Relaxed structures: amorphous As27Te36Se30S7

A learned potential made each cell by melting and quenching, and DFT then relaxed it at 0 K.

A cell of the glass, with its volume free (As26S7Se29Te35), relaxed in r2SCAN+rVV10:
97
Lattice="14.3773 0 0 0 14.3773 0 0 0 14.3773" pbc="T T T"
As 10.743 1.192 0.312
Te 12.231 13.396 0.275
Se 12.289 7.815 0.497
Se 6.295 0.114 0.614
Se 8.654 11.401 0.641
Se 12.157 3.11 0.946
As 0.048 8.871 0.935
Te 4.498 1.892 1.103
Se 6.103 8.541 1.094
Te 1.329 3.684 1.184
Te 4.703 12.342 1.702
Te 3.201 5.642 1.773
Te 8.394 8.136 2.104
Te 10.738 11.964 2.092
S 14.019 10.683 2.198
Se 1.254 14.365 2.275
Se 8.236 2.48 2.582
As 8.264 0.093 2.719
Te 0.424 7.151 2.931
As 3.537 0.32 2.956
Se 7.696 6.058 3.46
Te 3.139 10.666 3.61
Te 0.12 3.82 4.001
Se 12.522 7.868 4.042
Se 6.477 13.788 4.243
As 12.717 1.79 4.306
As 0.464 13.206 4.276
As 13.75 9.856 4.382
S 8.574 10.91 4.522
Te 3.716 5.109 4.623
As 5.595 10.118 4.562
Te 2.83 2.422 4.708
Te 10.176 14.24 4.699
As 8.362 3.533 4.761
S 10.457 4.465 4.755
Se 12.153 11.48 5.252
As 7.701 7.216 5.615
Te 2.723 12.767 5.671
Se 14.04 0.504 5.831
Te 5.134 7.841 5.817
As 10.242 10.009 5.837
As 7.804 12.552 5.93
As 11.544 3.094 6.198
Te 5.277 1.87 6.285
Te 8.952 1.598 6.513
Te 13.392 5.128 6.542
Se 5.71 11.372 6.606
As 1.394 7.447 6.866
S 2.49 9.45 6.87
Se 7.456 5.374 7.175
As 0.673 10.653 7.51
Te 4.122 3.956 7.747
Se 13.809 8.542 7.73
S 9.62 10.915 7.751
Se 10.535 7.454 8.003
Te 1.578 2.626 8.229
Te 2.706 0.104 8.342
Se 11.173 13.642 8.506
Se 2.071 6.259 8.921
Te 12.568 1.376 9.073
As 8.866 6.103 9.054
Se 6.705 13.756 9.107
Te 10.405 3.856 9.282
Te 12.937 4.967 9.342
As 0.46 13.431 9.41
As 4.422 8.988 9.745
As 10.032 9.156 9.658
Se 1.444 11.219 9.739
As 12.29 10.338 9.756
S 4.68 11.265 9.95
Se 6.648 3.502 10.132
Se 6.636 8.198 10.088
As 6.906 11.528 10.111
Te 8.59 0.556 10.393
As 11.668 12.562 10.634
Te 1.035 7.655 10.86
As 4.866 4.767 11.197
Te 1.179 3.705 11.342
S 9.808 11.578 11.49
Se 10.694 7.472 11.667
Te 0.619 14.269 11.895
Se 3.519 2.903 11.99
Se 13.264 9.922 11.962
Te 3.475 8.238 12.145
Te 7.121 2.034 12.211
Se 11.197 1.714 12.37
Te 3.237 13.731 12.423
Se 6.597 12.157 12.469
Te 8.07 6.105 12.587
Te 6.726 8.845 12.915
As 8.833 12.901 13.079
As 11.545 4.03 13.168
As 11.264 9.232 13.198
Se 5.871 4.893 13.407
Te 0.776 5.592 13.381
Te 3.21 11.397 13.886
Se 9.544 4.868 14.324

A cell of the glass, with its volume free (As28S7Se31Te37), relaxed in r2SCAN+rVV10:
103
Lattice="14.8492 0 0 0 14.8492 0 0 0 14.8492" pbc="T T T"
Se 4.248 4.699 0.132
Te 7.251 2.179 0.278
Te 3.69 0.845 0.413
As 10.577 12.15 0.422
Se 0.973 3.729 0.542
Te 11.001 6.42 0.521
Te 2.252 11.916 0.555
S 12.625 1.509 0.812
As 13.1 9.613 0.965
As 13.475 3.647 1.227
As 7.377 4.828 1.175
S 7.333 7.453 1.914
Se 10.863 9.583 1.986
Te 0.263 0.254 2.099
Se 9.696 4.906 2.059
Te 14.746 6.585 2.134
Te 1.654 9.768 2.137
Se 11.428 13.363 2.288
As 5.238 7.959 2.437
S 7.865 12.624 2.424
Se 5.406 10.41 2.543
Te 4.218 2.354 3.044
Se 14.191 10.444 2.967
Se 8.662 0.887 3.084
As 7.674 10.542 3.314
Se 6.922 4.157 3.539
Se 3.648 13.296 3.509
Te 1.996 5.259 3.842
As 9.455 13.557 3.754
Te 2.189 0.551 4.016
Se 13.064 6.711 4.022
As 10.321 2.118 4.296
As 12.643 4.364 4.27
Te 11.169 10.725 4.346
Se 12.104 0.519 4.55
As 7.432 6.36 4.5
S 5.389 7.324 4.645
Te 0.118 3.423 5.281
As 3.312 10.245 5.605
Te 4.101 3.718 5.666
As 0.949 11.153 5.715
Te 1.603 7.294 5.811
As 3.967 12.653 5.85
Te 7.389 11.26 5.863
Te 10.822 8.81 6.214
Se 11.441 4.971 6.311
Se 9.405 1.798 6.52
S 7.201 5.281 6.624
As 8.167 8.903 6.653
Te 13.245 1.551 6.791
Se 2.835 1.841 6.832
Se 1.779 13.139 6.808
Te 6.483 14.643 7.427
As 11.136 2.975 7.639
Te 14.726 9.922 7.791
Se 4.038 9.853 7.872
Te 5.776 6.608 8.036
Te 1.879 6.056 8.184
Se 10.462 13.628 8.235
Te 6.786 2.32 8.369
Te 9.419 5.749 8.754
As 8.122 13.157 8.909
Se 14.257 2.89 9.123
Te 14.079 5.41 9.088
Te 8.214 9.596 9.157
As 11.273 11.549 9.192
Te 13.886 12.239 9.178
As 2.507 2.545 9.298
S 1.889 0.369 9.377
As 2.707 11.049 9.503
As 7.503 7.155 9.994
Se 4.808 12.124 10.216
Te 4.963 2.188 10.404
Se 2.46 8.909 10.671
Te 11.03 5.597 11.031
Se 8.001 14.382 10.978
Te 14.107 8.58 11.091
S 10.67 11.814 11.386
As 10.379 14.073 11.441
As 1.508 0.274 11.612
Te 13.667 14.549 11.728
Te 12.569 2.203 11.832
Te 6.531 4.577 11.832
Te 0.458 6.206 11.795
Se 5.879 8.996 11.781
Se 1.795 2.555 12.03
Te 11.478 8.146 11.987
As 7.293 10.973 12.235
Te 4.33 13.36 12.391
Te 4.166 5.961 12.699
As 2.803 9.497 12.997
Se 8.028 6.23 13.316
Se 0.964 11.006 13.381
As 5.074 2.722 13.811
Se 1.871 7.411 13.902
As 6.445 7.949 13.94
Se 5.971 12.031 13.914
Se 10.109 14.358 13.879
As 11.102 1.99 14.061
Se 12.333 4.606 14.116
Te 8.426 9.732 14.272
Se 12.767 11.607 14.439
As 1.188 1.434 14.685

A cell of the glass, with its volume free (As26S7Se29Te35), relaxed in r2SCAN+rVV10:
97
Lattice="14.5364 0 0 0 14.5364 0 0 0 14.5364" pbc="T T T"
Te 6.026 0.992 0.035
As 3.015 12.518 0.099
Se 0.667 12.859 0.255
Se 7.009 9.083 0.507
Se 3.236 10.169 0.537
As 0.948 5.259 0.62
Te 11.966 4.746 0.694
As 6.416 11.419 0.889
Se 3.339 5.216 0.986
S 8.456 12.412 0.962
Te 11.389 9.874 1.1
Se 0.743 3.03 1.544
Se 6.418 5.336 1.53
As 3.156 2.995 1.896
As 12.647 11.8 2.303
As 8.589 4.806 2.41
Te 3.954 13.59 2.383
Te 8.221 2.207 2.805
As 6.596 8.588 2.835
Se 0.177 10.63 3.011
Se 12.02 5.429 3.124
Te 11.916 0.663 3.158
As 13.363 7.499 3.169
Se 6.622 10.973 3.426
Te 8.991 8.043 3.792
Te 0.944 6.139 3.907
Te 0.739 14.454 3.901
Te 2.682 8.33 4.046
Se 11.064 11.327 3.995
Se 10.254 2.273 4.34
Se 3.254 3.425 4.289
Te 4.037 11.673 4.311
Se 7.985 5.792 4.559
As 4.85 1.664 4.718
Se 7.437 14.081 5.16
As 13.19 0.426 5.412
As 0.169 10.756 5.393
Te 12.481 8.318 5.56
Se 1.683 12.799 5.622
Te 6.777 3.134 5.842
Se 13.334 3.382 5.843
As 8.63 12.121 5.818
Te 4.452 7.358 5.884
Te 12.591 12.205 6.158
S 3.821 0.97 6.583
As 0.923 3.367 7.038
Se 14.395 7.356 6.993
Te 6.735 10.589 7.031
As 5.102 13.657 7.234
As 8.498 0.571 7.308
S 9.739 13.173 7.496
Se 11.784 2.596 7.602
S 10.442 6.063 7.747
Te 5.338 4.478 7.766
Se 0.695 1.135 7.975
As 8.435 7.093 8.036
S 2.646 10.014 7.955
As 3.009 7.775 8.119
Te 8.933 9.737 8.423
Te 14.22 12.414 8.676
Se 6.687 14.492 8.8
Se 0.068 4.249 9.121
Te 3.333 13.391 9.221
As 13.451 2.125 9.322
As 9.946 4.694 9.51
Te 13.844 7.957 9.469
Se 9.895 1.414 9.642
Se 4.916 7.857 9.64
Te 12.612 10.427 9.615
As 3.928 10.882 9.623
Te 6.23 3.339 10.139
Se 8.399 6.386 10.345
Se 10.917 14.087 10.653
Te 7.205 10.601 10.881
Se 11.801 4.825 11.126
As 4.325 5.924 11.068
Te 3.718 2.971 11.454
Se 2.467 10.632 11.575
Se 2.174 6.826 11.877
As 11.361 7.067 11.856
Te 9.511 10.161 12.35
Te 0.367 13.543 12.326
Te 7.728 1.278 12.409
Te 0.914 4.679 12.508
As 11.1 0.733 12.728
Se 5.839 6.622 12.812
S 5.741 11.553 12.79
Te 13.719 7.702 12.876
As 4.314 9.763 12.922
Te 3.773 0.674 12.951
Te 13.686 1.365 12.989
Te 8.748 3.863 13.133
Te 12.706 10.244 13.211
As 9.04 12.659 13.322
As 6.237 4.446 13.775
S 11.097 13.397 14.016
Te 10.133 6.631 14.212

A cell of the glass, with its volume free (As28S7Se31Te37), relaxed in r2SCAN+rVV10:
103
Lattice="14.7891 0 0 0 14.7891 0 0 0 14.7891" pbc="T T T"
Te 8.199 7.37 0.197
As 2.638 7.532 0.211
Se 0.789 9.097 0.35
S 4.084 0.648 0.826
Se 9.084 12.674 0.996
S 0.219 3.007 1.072
Te 12.704 11.977 1.166
As 6.282 0.743 1.343
As 1.075 5.032 1.318
S 6.432 3.001 1.729
Te 12.42 5.838 1.962
Se 4.734 12.027 2.032
Se 3.34 4.433 2.081
Se 9.73 1.877 2.21
Te 0.306 12.734 2.205
As 3.515 14.031 2.559
As 1.223 1.809 2.73
Te 7.099 6.795 2.676
Se 7.603 10.246 2.797
Se 14.146 0.269 2.943
Te 11.306 10.371 3.001
Te 3.366 8.289 3.192
Te 10.341 14.373 3.266
As 7.758 2.574 3.494
Te 12.232 3.383 3.509
As 6.663 12.378 3.457
As 0.509 5.776 3.67
Te 8.755 5.014 3.957
As 3.013 5.771 4.034
S 4.739 0.113 4.193
Te 14.025 9.582 4.22
Te 0.108 3.372 4.695
As 6.601 9.404 4.838
Te 10.955 12.015 5.341
Te 11.723 0.9 5.388
Te 1.894 8.981 5.415
S 5.951 11.459 5.428
Te 2.316 12.136 5.492
Te 11.874 6.53 5.631
Te 2.538 0.219 5.664
As 8.15 0.184 5.719
Te 6.352 5.564 6.18
Se 8.647 8.902 6.197
Se 9.623 1.968 6.44
Se 12.868 8.778 6.35
Se 6.221 1.142 6.926
Te 3.12 3.309 6.945
Se 14.064 12.83 6.93
Se 9.009 12.958 6.9
As 13.237 4.758 7.082
Te 14.772 0.465 7.273
Te 3.759 6.056 7.33
As 7.316 7.623 7.712
Se 5.228 8.854 7.657
Se 0.092 6.079 8.14
As 2.44 12.283 8.137
Te 7.135 2.902 8.511
Se 4.834 12.533 8.515
As 9.88 5.799 8.596
Se 2.089 9.956 8.642
As 12.485 12.554 8.737
Se 11.661 4.2 8.886
Se 11.783 0.024 8.982
Te 1.019 3.553 8.966
Te 11.375 7.859 9.378
Te 9.517 9.86 9.619
As 5.609 10.563 9.634
Te 1.671 0.666 9.783
Te 8.081 13.783 9.801
Se 3.586 6.277 9.909
As 6.731 5.816 10.482
As 3.474 9.61 10.572
Se 14.006 12.421 10.641
As 3.544 3.917 10.652
Te 6.858 1.356 10.799
Se 9.037 5.108 10.766
As 13.084 10.183 10.771
As 10.504 14.163 10.908
Se 10.467 1.682 11.538
Se 0.077 8.771 11.475
Se 6.642 7.899 11.79
Te 5.373 12.614 11.769
Te 14.61 4.007 11.879
Te 3.412 1.099 12.108
Te 14.1 1.157 12.051
Te 2.804 11.61 12.143
Te 5.809 4.045 12.222
Se 9.586 10.283 12.182
Se 2.375 6.747 12.619
As 2.34 4.303 12.808
As 11.872 10.598 12.912
As 14.195 7.775 13.59
Te 1.338 0.22 13.733
S 6.608 11.877 13.736
As 8.32 13.373 13.711
S 12.093 8.521 13.806
Se 7.161 0.832 13.913
As 10.422 1.284 13.907
As 5.836 7.03 13.88
Te 9.787 3.922 14.213
Se 12.77 0.969 14.36
Se 12.127 4.851 14.376
Se 4.565 8.986 14.587

A cell of the glass, with its volume free (As26S7Se29Te35), relaxed in r2SCAN+rVV10:
97
Lattice="14.395 0 0 0 14.395 0 0 0 14.395" pbc="T T T"
Se 13.446 8.651 0.147
Te 8.477 8.755 0.335
Te 9.2 2.786 0.434
Se 2.709 8.336 0.613
Te 0.435 12.881 0.558
As 14.067 2.685 0.825
Se 12.471 4.489 0.771
Se 6.578 14.27 0.795
Se 2.832 12.015 0.903
As 11.786 10.089 1.207
Te 7.063 6.406 1.288
Se 5.7 3.751 1.386
Se 5.928 10.698 1.424
As 8.833 0.381 1.497
Se 12.553 1.125 1.889
Te 3.276 1.361 2.12
As 2.193 3.77 2.055
As 11.096 3.09 2.216
Te 13.544 11.565 2.577
Se 9.157 11.713 2.764
Te 0.634 7.678 3.122
As 12.529 6.823 3.244
Se 11.282 8.929 3.276
As 6.901 11.985 3.416
Te 3.793 5.343 3.499
Te 6.079 3.256 3.836
Se 3.821 9.024 3.788
Te 8.531 1.518 3.896
Se 0.552 3.768 3.853
Se 9.562 5.305 3.942
Te 1.613 0.255 4.011
As 2.344 10.951 4.093
Te 8.382 7.563 4.322
As 1.471 5.775 4.814
Te 11.175 12.629 4.761
S 7.023 10.278 4.93
S 3.985 12.018 5.225
Se 11.755 3.045 5.558
Se 12.658 6.652 5.634
As 4.933 9.962 5.737
Se 0.82 10.07 5.889
Te 7.751 14.01 5.898
As 10.759 5.208 6.039
Te 6.275 6.712 5.971
Se 2.399 1.487 6.137
Te 13.356 13.822 6.169
As 4.676 0.619 6.31
As 9.834 11.412 6.694
Se 5.632 2.759 7.003
Se 11.479 9.68 7.082
As 2.926 7.661 7.362
Te 0.557 12.003 7.509
As 11.193 2.016 7.631
Se 0.106 4.006 7.809
S 3.189 5.507 8.03
Te 6.383 12.119 8.062
Se 0.711 7.772 8.318
As 7.238 1.57 8.379
Se 9.154 3.161 8.381
Te 7.607 6.465 8.376
Te 10.378 13.25 8.497
Se 4.671 13.99 8.574
S 4.221 8.822 8.941
Te 8.076 9.112 9.084
As 1.217 5.618 9.287
As 10.733 9.218 9.319
Te 12.538 3.538 9.39
Se 11.272 6.868 9.352
Te 2.304 1.679 9.684
As 12.694 11.904 10.163
Te 8.313 12.259 10.195
Se 13.547 14.14 10.349
As 1.528 13.609 10.409
Te 6.384 3.044 10.474
As 4.512 7.231 10.469
Te 10.158 1.493 11.143
Te 13.143 6.576 11.26
Te 0.335 10.502 11.302
S 2.471 7.555 11.518
Te 8.952 5.691 11.635
As 3.732 1.302 11.891
As 1.072 3.626 12.037
Se 7.686 1.535 12.055
As 12.725 9.05 12.25
Te 5.755 11.866 12.178
Te 6.04 8.548 12.286
Te 10.865 11.972 12.264
S 2.301 13.965 12.487
Se 13.92 2.021 12.894
Te 6.508 5.723 13.027
Se 10.906 0.02 13.099
S 3.04 3.135 13.061
As 2.911 6.487 13.45
Te 3.38 10.305 13.414
Se 0.633 5.598 13.615
Te 10.375 7.083 13.592
As 7.281 12.074 14.357

A cell of the glass, with its volume free (As28S7Se31Te37), relaxed in r2SCAN+rVV10:
103
Lattice="14.8924 0 0 0 14.8924 0 0 0 14.8924" pbc="T T T"
As 13.745 6.445 0.066
As 4.202 2.792 0.383
Se 13.954 4.081 0.383
Te 5.096 9.438 0.453
Se 1.92 2.162 0.92
Se 14.033 10.842 1.004
Te 8.667 12.24 1.049
Te 12.513 0.213 1.073
As 10.671 3.595 1.075
As 0.766 8.916 1.163
Se 7.383 1.557 1.468
Te 2.145 12.381 1.492
As 8.277 3.823 1.623
As 1.15 4.336 1.579
Te 4.731 13.571 1.634
S 14.225 7.373 2.076
As 8.079 8.217 2.082
Se 4.847 4.047 2.341
Se 10.694 5.692 2.263
Te 3.807 8.022 2.411
Te 10.831 8.849 2.449
Se 7.042 10.292 2.477
Te 11.376 1.894 2.933
Te 10.592 11.603 2.867
As 5.97 2.123 3.34
Se 0.215 3.695 3.703
Se 3.162 10.096 3.803
Se 7.376 7.019 4.033
S 14.428 10.138 4.297
Se 7.556 3.445 4.626
Se 1.607 0.176 4.667
As 2.37 3.227 4.73
Te 0.459 12.58 4.704
Te 12.32 5.453 4.836
Te 3.957 14.225 4.808
As 1.264 8.942 4.929
Se 2.78 5.609 5.148
As 9.146 14.103 5.068
As 6.707 8.872 5.46
Te 12.788 14.249 5.461
S 7.066 0.052 5.585
As 10.176 8.185 5.744
S 10.288 5.958 6.052
Se 10.504 0.761 6.224
As 4.982 5.574 6.184
S 8.968 12.206 6.357
As 7.379 2.075 6.609
Se 4.763 7.953 6.553
Se 1.298 2.764 6.855
Se 12.061 9.044 6.958
Te 4.71 2.194 7.141
Se 1.883 9.743 7.125
Te 13.697 5.34 7.306
Se 8.295 8.425 7.264
Te 3.933 13.372 7.521
Se 5.649 11.541 7.616
Te 0.31 11.788 7.585
As 1.895 4.812 7.98
As 7.6 13.022 7.987
Te 13.741 14.627 8.097
As 4.442 4.492 8.402
As 12.37 7.254 8.537
Te 7.64 5.206 8.987
Te 11.429 13.301 9.009
Te 11.427 2.828 9.296
Te 14.57 8.197 9.638
Te 9.34 1.051 9.723
Se 8.756 11.758 9.709
Se 0.609 3.913 9.877
Se 4.679 7.973 9.948
As 1.773 1.83 10.209
As 6.667 9.368 10.183
Te 9.572 6.419 10.457
Te 0.62 11.606 10.524
Se 6.28 14.476 10.54
Te 7.18 2.851 10.595
Te 2.607 13.503 10.797
Se 11.694 10.115 10.855
Se 2.502 5.99 11.298
Te 14.617 0.676 11.493
As 7.646 12.959 11.609
Te 12.746 2.709 11.731
S 3.303 2.385 11.796
Te 11.304 13.822 11.804
As 13.416 8.812 11.926
Te 8.046 8.14 12.041
Se 12.369 6.639 12.145
Te 5.856 10.98 12.111
As 4.443 7.115 12.156
Te 8.946 3.231 12.659
As 2.157 4.088 12.79
As 11.215 11.384 12.852
Te 3.106 9.22 13.173
As 3.048 12.682 13.305
Te 13.664 12.041 13.66
Se 0.993 7.729 13.923
Se 5.07 13.923 13.958
S 3.808 4.751 14.187
Te 7.674 5.068 14.284
As 11.301 6.453 14.455
Se 1.419 13.969 14.496
Se 10.9 8.821 14.734
Te 10.199 14.441 14.658
